Relaxed structures: amorphous Ge32Ga14S54

A learned potential made each cell by melting and quenching, and set its density. DFT then relaxed only the atoms.

A cell of the glass (Ga12Ge26S44), relaxed in r2SCAN-D3:
82
Lattice="12.5378 0 0 0 12.5378 0 0 0 12.5378" pbc="T T T"
Ga 11.949 0.709 0.502
S 4.817 4.656 0.531
S 0.915 11.488 0.457
S 0.145 2.767 0.641
Ga 0.451 6.309 0.733
S 3.845 9.092 1.05
Ge 4.577 2.606 1.438
S 7.452 8.269 1.396
S 10.818 6.059 1.58
S 10.76 9.873 1.896
Ga 2.291 10.446 2.008
S 6.543 1.77 2.09
Ga 9.557 7.946 2.089
S 2.017 6.059 2.316
Ge 8.925 11.414 2.282
S 10.727 0.507 2.546
Ge 5.608 6.293 2.784
Ge 10.075 2.874 2.976
S 3.571 12.062 3.003
S 3.145 2.83 3.124
S 7.545 5.074 3.213
Ge 5.484 10.846 3.725
Ge 0.212 0.551 3.918
S 12.39 2.97 3.967
Ge 11.147 5.957 4.011
S 1.701 9.296 4.042
Ge 1.014 6.942 4.111
Ge 4.127 4.583 4.183
Ga 6.526 1.964 4.325
S 9.694 7.796 4.432
Ge 10.903 9.894 4.769
S 8.792 11.052 4.754
S 8.75 2.205 4.963
Ge 3.269 0.599 5.165
S 6.089 7.253 5.199
Ge 3.739 9.627 5.28
S 5.642 0.111 5.397
Ge 7.434 5.223 5.5
S 5.54 3.522 5.7
Ge 2.568 5.772 5.784
Ga 9.454 0.311 6.061
S 11.76 0.481 6.108
Ge 12.262 2.776 6.265
Ge 4.26 7.487 6.492
S 2.775 11.167 6.689
S 12.451 7.882 6.813
S 10.661 4.187 6.932
Ge 11.03 9.605 7.415
Ga 11.947 5.867 7.698
Ge 1.742 2.573 7.751
S 1.632 5.038 7.838
S 6.257 10.257 8.018
S 7.801 7.152 8.13
S 9.106 0.205 8.262
Ge 5.729 8.178 8.516
Ga 4.289 11.269 8.466
Ge 6.587 2.202 8.641
Ge 9.675 8.27 9.015
S 4.518 0.933 9.082
Ge 8.103 4.969 9.091
S 12.168 10.638 9.107
S 5.669 4.506 9.184
Ga 11.124 0.152 9.373
S 0.249 1.876 9.51
S 10.96 6.481 9.71
S 3.021 10.358 10.134
Ge 0.896 7.251 10.182
S 5.389 7.845 10.836
S 8.962 9.216 10.868
S 7.112 2.073 11.1
Ge 11.773 3.552 11.173
Ga 5.257 0.693 11.272
Ga 6.22 4.174 11.408
S 1.103 5.136 11.357
S 8.149 5.488 11.475
S 10.347 0.178 11.561
Ge 4.544 9.904 11.65
Ga 7.568 7.683 11.774
S 6.239 11.277 11.803
Ge 11.553 10.173 11.986
S 0.676 8.304 12.234
S 3.523 1.389 12.493

A cell of the glass (Ga10Ge25S42), relaxed in r2SCAN-D3:
77
Lattice="12.2854 0 0 0 12.2854 0 0 0 12.2854" pbc="T T T"
S 3.901 0.024 0.025
Ge 5.578 1.552 0.066
Ge 10.77 3.931 0.104
S 1.313 6.525 0.155
S 8.487 4.111 0.43
S 8.291 8.003 0.612
S 4.696 7.781 0.846
Ge 6.589 6.096 0.945
S 9.739 0.797 0.996
S 0.85 1.951 1.186
Ge 11.764 5.961 1.289
Ge 7.41 10.038 1.297
S 1.676 10.596 1.484
Ga 2.957 6.485 1.624
S 3.863 4.336 1.734
S 11.398 8.35 1.773
Ga 8.268 2.335 1.853
S 6.262 1.318 2.125
Ge 5.103 9.56 2.2
Ge 3.46 11.713 2.368
Ge 1.966 2.961 2.873
Ga 1.01 9.055 2.861
S 0.113 4.697 3.141
S 8.607 10.645 3.237
Ga 10.156 8.984 3.564
S 2.407 7.416 3.688
S 11.442 0.905 3.895
Ge 7.18 6.476 3.865
S 8.564 3.166 4.022
S 5.772 8.491 4.164
S 9.377 7.112 4.507
Ge 0.496 6.286 4.791
S 12.091 9.641 4.831
Ga 7.038 10.229 4.947
S 4.669 3.118 5.04
Ge 9.533 1.302 5.308
S 5.757 12.026 5.308
S 2.176 0.319 5.411
Ge 0.019 11.87 5.359
Ga 6.866 3.38 5.637
S 6.918 5.678 6.159
S 1.463 4.752 6.346
Ge 3.981 10.974 6.31
S 10.823 2.973 6.448
S 8.188 9.663 6.784
Ge 3.7 3.869 6.94
Ge 8.988 7.408 7.049
S 11.307 11.738 7.347
Ge 2.343 1.645 7.401
S 4.852 7.871 7.427
S 7.402 2.281 7.58
S 1.475 9.393 7.946
Ge 11.697 8.101 7.985
Ge 9.425 3.054 8.122
Ge 5.561 5.714 8.205
Ge 0.674 5.872 8.284
S 3.772 0.147 8.365
Ge 0.022 1.092 8.526
Ge 6.346 9.567 8.461
Ga 3.14 8.132 8.944
S 9.13 5.032 9.034
S 2.554 6.054 9.447
S 7.48 7.743 9.411
Ga 2.383 10.922 9.491
S 10.591 1.931 9.722
Ge 11.159 5.201 10.075
S 11.179 7.609 10.307
S 2.84 3.081 10.486
S 9.547 10.756 10.52
S 0.765 12.196 10.47
S 3.714 9.547 10.579
S 6.978 0.753 10.818
Ga 9.093 8.57 10.756
S 5.657 5.389 11.042
Ga 2.097 1.367 11.748
Ge 4.47 3.723 11.861
Ge 8.383 11.819 12.082

A cell of the glass (Ga12Ge26S44), relaxed in r2SCAN-D3:
82
Lattice="12.5378 0 0 0 12.5378 0 0 0 12.5378" pbc="T T T"
S 0.764 11.232 0.106
S 5.615 3.353 0.287
S 9.162 2.647 0.419
Ge 7.945 0.693 0.72
Ga 7.608 4.303 0.829
S 2.449 4.661 0.927
S 1.017 8.185 0.953
Ge 10.959 7.9 1.194
S 2.971 1.447 1.463
S 7.207 9.699 1.742
Ge 11.214 2.748 1.818
S 4.771 6.957 1.948
Ga 2.45 6.661 2.014
S 3.223 10.179 2.384
S 11.114 6.09 2.59
Ga 5.275 9.105 2.717
S 10.843 9.898 2.738
S 10.862 0.781 2.924
Ga 3.267 12.397 2.967
Ge 8.602 0.716 3.098
S 7.642 4.664 3.131
Ga 8.658 9.559 3.501
S 5.301 0.51 3.84
S 4.208 3.931 4.071
Ge 5.733 5.87 4.084
S 1.944 6.89 4.188
Ge 7.687 2.696 4.352
Ge 10.889 7.141 4.534
Ge 12.231 9.212 4.506
S 1.72 12.265 4.638
Ge 2.452 9.74 4.742
S 8.722 7.751 4.814
S 8.313 11.576 4.759
S 5.427 9.2 4.971
Ga 5.983 11.361 5.247
Ga 2.574 5.027 5.343
Ge 5.391 2.402 5.524
S 9.65 2.823 5.492
S 0.605 3.904 5.797
Ge 2.593 1.066 6.312
Ge 11.575 5.466 6.302
Ge 11.067 12.377 6.47
S 7.386 5.357 6.583
S 11.213 9.867 6.621
Ge 9.36 4.355 7.12
S 3.852 5.819 7.141
S 4.623 12.02 7.089
S 0.541 0.752 7.657
S 7.485 9.433 7.693
S 0.345 6.647 7.853
Ge 7.922 1.551 7.981
S 2.12 10.024 7.979
Ga 0.161 8.941 8.094
Ge 5.916 4.687 8.307
Ge 5.249 8.835 8.296
S 9.585 12.347 8.358
Ge 8.383 7.519 8.798
Ga 2.376 5.906 8.854
S 9.033 3.341 9.068
Ge 1.309 11.767 9.114
Ga 4.91 12.207 9.366
S 6.146 6.794 9.498
Ge 7.648 10.683 9.847
S 6.42 1.26 9.925
S 2.864 0.522 10.117
S 2.646 3.992 10.085
S 11.831 9.013 10.288
S 2.723 7.529 10.435
S 5.248 10.205 10.365
Ge 10.298 0.558 10.644
Ge 12.11 11.307 10.782
S 8.584 8.766 10.852
S 11.984 5.748 11.283
Ge 0.745 7.527 11.376
Ga 1.012 4.197 11.709
Ge 4.203 5.142 11.845
S 0.042 2.188 11.994
Ge 6.826 7.701 12.021
S 9.176 11.71 12.204
Ge 5.639 1.07 12.266
Ga 1.727 0.661 12.363
S 8.435 6.105 12.414

A cell of the glass (Ga12Ge26S44), relaxed in r2SCAN-D3:
82
Lattice="12.5378 0 0 0 12.5378 0 0 0 12.5378" pbc="T T T"
Ge 4.587 9.283 0.058
S 2.503 2.799 0.251
Ge 9.52 5.286 0.613
S 0.054 9.705 0.624
Ge 3.956 4.757 0.679
S 5.816 3.451 0.803
Ge 0.275 12.008 0.929
Ge 7.123 5.16 1.736
S 6.518 10.446 1.937
S 2.569 11.86 1.87
Ge 6.097 0.221 2.163
Ge 12.256 7.822 2.321
S 8.381 0.719 2.366
Ge 0.384 4.419 2.422
S 10.53 4.181 2.467
S 2.968 8.187 2.517
Ge 8.96 10.773 2.473
Ge 2.739 1.639 2.585
S 11.753 11.664 3.082
S 9.931 7.741 3.255
S 0.554 2.193 3.391
S 3.77 4.929 3.424
Ge 2.589 10.187 3.563
S 7.502 4.059 3.818
Ge 0.121 9.721 3.982
Ga 6.274 9.635 4.079
Ge 4.04 7.079 4.163
S 6.21 7.423 4.24
Ge 8.755 1.963 4.335
S 0.217 5.932 4.322
Ge 4.807 0.996 4.511
Ge 5.337 3.579 4.49
Ge 10.309 5.558 4.475
Ge 11.564 0.907 4.776
S 4.366 10.659 4.823
S 8.272 10.517 4.875
Ga 9.794 8.819 5.341
S 6.892 0.958 5.782
S 11.796 9.72 5.995
Ga 1.438 5.911 6.242
S 3.156 7.363 6.155
S 2.315 3.757 6.448
S 11.266 3.383 6.555
S 5.71 4.509 6.665
S 9.037 7.249 6.756
Ge 3.552 0.544 7.156
Ga 6.65 2.538 7.447
S 1.124 0.53 7.466
Ga 0.59 2.761 7.595
S 3.899 10.998 7.837
S 0.191 6.561 7.981
Ga 3.881 4.113 8.053
S 8.846 10.593 8.202
Ge 8.228 8.499 8.427
S 8.497 2.892 8.519
Ge 10.93 4.752 8.483
S 6.048 8.278 8.552
S 4.524 1.995 8.895
S 12.351 9.983 9.477
Ga 0.438 12.212 9.53
S 0.314 3.506 9.714
S 3.559 5.435 9.791
Ga 1.28 5.627 9.793
S 10.888 0.529 9.866
Ge 6.408 6.509 10.027
Ga 10.182 10.837 9.988
Ga 3.649 10.885 10.015
S 9.043 7.289 10.163
S 3.036 8.789 10.629
Ge 7.68 3.448 10.668
S 7.655 1.007 11.023
S 2.217 12.423 10.975
S 5.68 10.935 11.099
Ga 0.826 8.777 11.223
Ga 3.817 1.615 11.338
S 0.302 6.624 11.537
S 9.889 3.481 11.619
S 9.183 10.499 11.957
Ge 9.878 1.103 12.125
Ge 5.803 0.437 12.181
S 6.158 7.538 12.177
Ge 8.67 8.21 12.329

A cell of the glass (Ga10Ge25S42), relaxed in r2SCAN-D3:
77
Lattice="12.2854 0 0 0 12.2854 0 0 0 12.2854" pbc="T T T"
S 8.659 3.918 0.268
Ge 9.497 6.209 0.382
S 3.857 7.968 0.469
S 1.366 10.182 0.721
S 9.98 9.265 0.911
Ge 0.726 2.859 0.978
S 7.331 7.038 1.027
S 2.852 1.376 1.106
S 0.399 6.494 1.089
S 4.98 4.336 1.219
S 11.768 0.862 1.549
Ga 1.934 8.05 1.61
Ga 1.458 12.094 1.986
Ge 8.153 8.872 2.128
S 6.559 10.321 2.309
S 8.407 1.057 2.411
Ga 8.845 3.23 2.457
Ga 6.173 5.788 2.571
Ge 10.973 6.398 2.591
Ga 3.796 2.777 2.716
S 10.933 3.958 3.09
Ge 10.415 0.722 3.512
S 2.151 4.058 3.471
Ge 11.445 10.564 3.844
S 7.581 4.541 3.895
S 2.116 7.955 3.9
S 5.3 7.286 3.987
S 5.153 1.689 4.151
Ge 12.127 8.115 4.242
S 8.752 8.534 4.2
Ge 3.343 10.021 4.222
S 1.425 11.456 4.167
Ge 6.497 9.45 4.489
Ge 6.155 3.302 5.276
S 0.181 1.896 5.38
Ge 10.681 3.492 5.55
Ge 1.943 3.608 5.784
S 0.057 5.22 5.866
S 10.942 10.767 6.143
S 4.781 4.652 6.317
Ge 5.562 6.865 6.414
S 3.802 10.075 6.504
Ge 0.029 8.996 6.573
S 7.5 2.441 6.777
S 8.025 6.176 6.827
Ga 12.037 0.384 7.032
S 2.522 6.864 7.316
S 7.845 9.864 7.748
Ge 1.954 10.075 7.73
Ga 0.467 6.109 7.924
S 10.085 1.064 8.005
Ga 7.952 4.249 8.138
Ga 8.886 7.812 8.13
S 11.273 7.91 8.236
S 1.447 12.15 8.366
Ge 5.021 2.402 9.134
Ge 1.063 3.074 9.091
S 9.986 4.295 9.058
Ge 5.782 10.002 9.089
Ge 8.778 11.758 9.061
Ge 3.328 7.18 9.415
S 5.507 7.734 9.398
S 6.214 4.399 9.768
S 2.139 9.117 9.824
S 0.502 5.267 10.012
S 10.479 10.658 10.104
Ge 10.013 2.272 10.191
S 3.125 3.236 10.256
S 8.776 7.323 10.353
S 12.25 2.005 10.848
Ge 2.605 5.46 11.187
Ge 9.047 9.366 11.156
S 7 10.259 11.312
S 5.9 1.371 11.384
Ge 7.99 0.282 11.531
Ga 6.491 3.508 11.904
Ge 3.493 10.066 11.865

A cell of the glass (Ga12Ge26S44), relaxed in r2SCAN-D3:
82
Lattice="12.5378 0 0 0 12.5378 0 0 0 12.5378" pbc="T T T"
S 3.487 3.018 0.243
Ge 2.785 7.67 0.627
S 3.307 9.88 0.805
Ga 9.27 0.169 0.874
S 7.886 2.005 0.92
Ge 10.693 5.434 0.851
S 11.473 0.233 0.968
Ga 6.469 6.694 1.027
Ge 11.704 9.194 0.964
Ge 2.764 0.971 1.306
Ge 1.727 4.264 1.282
S 6.836 8.91 1.32
S 4.287 6.224 1.402
Ga 11.833 2.295 1.734
S 1.059 7.997 2.122
Ge 5.239 10.442 2.249
S 8.049 5.564 2.453
Ge 8.845 9.313 2.536
S 1.383 2.344 2.734
S 8.217 11.617 2.683
Ga 8.467 3.182 2.812
S 4.462 0.927 3.016
Ge 0.724 5.951 3.313
S 10.583 2.981 3.471
Ge 4.923 3.245 3.826
S 2.745 6.452 4.387
S 2.567 10.421 4.361
Ge 11.096 12.399 4.5
S 7.181 2.375 4.593
Ga 7.441 0.047 4.686
Ga 8.068 6.482 4.666
S 8.087 8.824 4.827
Ge 4.778 9.381 4.767
S 11.524 9.756 4.751
Ge 3.474 0.141 5.068
S 6.038 5.764 5.119
S 5.655 11.57 5.682
S 9.805 5.568 5.819
Ge 0.847 10.514 5.849
Ge 12.058 6.552 5.873
S 0.336 0.118 6.036
S 3.785 3.164 5.961
Ge 2.679 5.117 6.13
Ga 9.711 9.938 6.204
S 9.197 12.158 6.175
S 0.613 4.695 6.796
Ga 5.94 5.9 7.331
S 10.275 2.54 7.515
Ge 4.445 8.711 7.639
S 1.273 9.334 7.662
Ga 9.332 4.521 7.839
S 3.736 6.239 7.872
S 6.8 7.956 7.894
Ge 6.752 1.927 7.999
Ge 12.043 7.886 8.166
Ge 3.077 0.844 8.291
S 10.179 9.333 8.438
S 7.087 4.278 8.458
S 11.823 0.122 9.353
S 4.908 1.709 9.501
S 1.698 2.435 9.487
S 10.18 5.656 9.577
Ge 10.565 2.194 9.744
S 2.612 11.616 9.936
S 8.125 1.401 10.011
Ge 7.289 11.521 10.247
Ge 6.994 8.527 10.275
S 4.658 8.664 10.34
Ga 10.91 10.866 10.3
Ge 3.622 3.586 10.369
Ga 0.089 7.727 10.64
Ge 1.099 0.625 11.008
Ga 4.195 10.656 11.302
Ge 7.167 3.143 11.355
Ge 9.095 4.848 11.396
S 7.124 6.273 11.411
S 1.948 6.644 11.371
S 0.184 9.959 11.418
S 9.108 11.022 11.747
S 5.883 11.935 11.989
S 10.864 7.461 12.143
S 12.334 3.767 12.522
